Relaxed crystal structures

CdTi2Cl6 (C2), relaxed in r2SCAN+U+rVV10:
{"group": "C2", "cell": {"a": 6.339, "b": 10.996, "c": 6.146, "beta": 90.75}, "sites": [["Cd", "2a", 0, 0, 0], ["Ti", "2a", 0, 0.3324, 0], ["Ti", "2b", 0, 0.3352, 0.5], ["Cl", "4c", 0.1571, 0.4943, 0.2458], ["Cl", "4c", 0.1586, 0.1727, 0.2511], ["Cl", "4c", 0.1784, 0.8315, 0.2429]]}

TiICl2 (Cmcm), relaxed in r2SCAN+U+rVV10:
{"group": "Cmcm", "cell": {"a": 11.06, "b": 7.018, "c": 6.135}, "sites": [["Ti", "4a", 0, 0, 0], ["I", "4c", 0, 0.3338, 0.25], ["Cl", "8g", 0.1512, 0.8743, 0.25]]}

NaTi2Cl6 (C2/m), relaxed in r2SCAN+U+rVV10:
{"group": "C2/m", "cell": {"a": 6.377, "b": 10.726, "c": 6.116, "beta": 90.15}, "sites": [["Na", "2d", 0, 0.5, 0.5], ["Ti", "4g", 0, 0.1591, 0], ["Cl", "4i", 0.1431, 0, 0.7543], ["Cl", "8j", 0.1736, 0.3256, 0.7752]]}

LiTi2Cl6 (P-1), relaxed in r2SCAN+U+rVV10:
{"group": "P-1", "cell": {"a": 6.152, "b": 6.145, "c": 6.322, "alpha": 81.32, "beta": 109.67, "gamma": 119.2}, "sites": [["Li", "1g", 0, 0.5, 0.5], ["Ti", "2i", 0.8403, 0.1569, -0.0013], ["Cl", "2i", 0.9319, 0.8458, 0.2501], ["Cl", "2i", 0.5875, 0.173, 0.2279], ["Cl", "2i", 0.2345, 0.5049, 0.2435]]}

InTi2Cl6 (C2/m), relaxed in r2SCAN+U+rVV10:
{"group": "C2/m", "cell": {"a": 6.384, "b": 10.752, "c": 7.197, "beta": 91.12}, "sites": [["In", "2d", 0, 0.5, 0.5], ["Ti", "4g", 0, 0.1583, 0], ["Cl", "4i", 0.1292, 0, 0.785], ["Cl", "8j", 0.1698, 0.3244, 0.8099]]}

Ti2Cl5 (Cm), relaxed in r2SCAN+U+rVV10:
{"group": "Cm", "cell": {"a": 11.955, "b": 3.658, "c": 8.767, "beta": 121.15}, "sites": [["Ti", "2a", 0, 0, 0], ["Ti", "2a", 0.3998, 0, 0.5708], ["Cl", "2a", 0.0028, 0, 0.5051], ["Cl", "2a", 0.2089, 0, 0.2954], ["Cl", "2a", 0.4065, 0, 0.0871], ["Cl", "2a", 0.5904, 0, 0.8849], ["Cl", "2a", 0.8086, 0, 0.6767]]}

LiTi2Cl6 (P-1), relaxed in r2SCAN+U+rVV10:
{"group": "P-1", "cell": {"a": 6.1, "b": 6.182, "c": 6.967, "alpha": 64.33, "beta": 114.03, "gamma": 120.54}, "sites": [["Li", "1b", 0, 0, 0.5], ["Ti", "2i", 0.8114, 0.1632, 0.9817], ["Cl", "2i", 0.9069, 0.7677, 0.2352], ["Cl", "2i", 0.5865, 0.0769, 0.2496], ["Cl", "2i", 0.2259, 0.4094, 0.2248]]}

LiTi2Cl6 (P-1), relaxed in r2SCAN+rVV10:
{"group": "P-1", "cell": {"a": 6.029, "b": 6.095, "c": 6.96, "alpha": 64.65, "beta": 114.31, "gamma": 120.37}, "sites": [["Li", "1b", 0, 0, 0.5], ["Ti", "2i", 0.8151, 0.1648, 0.9846], ["Cl", "2i", 0.907, 0.765, 0.2344], ["Cl", "2i", 0.5864, 0.0822, 0.2462], ["Cl", "2i", 0.2311, 0.4115, 0.2285]]}
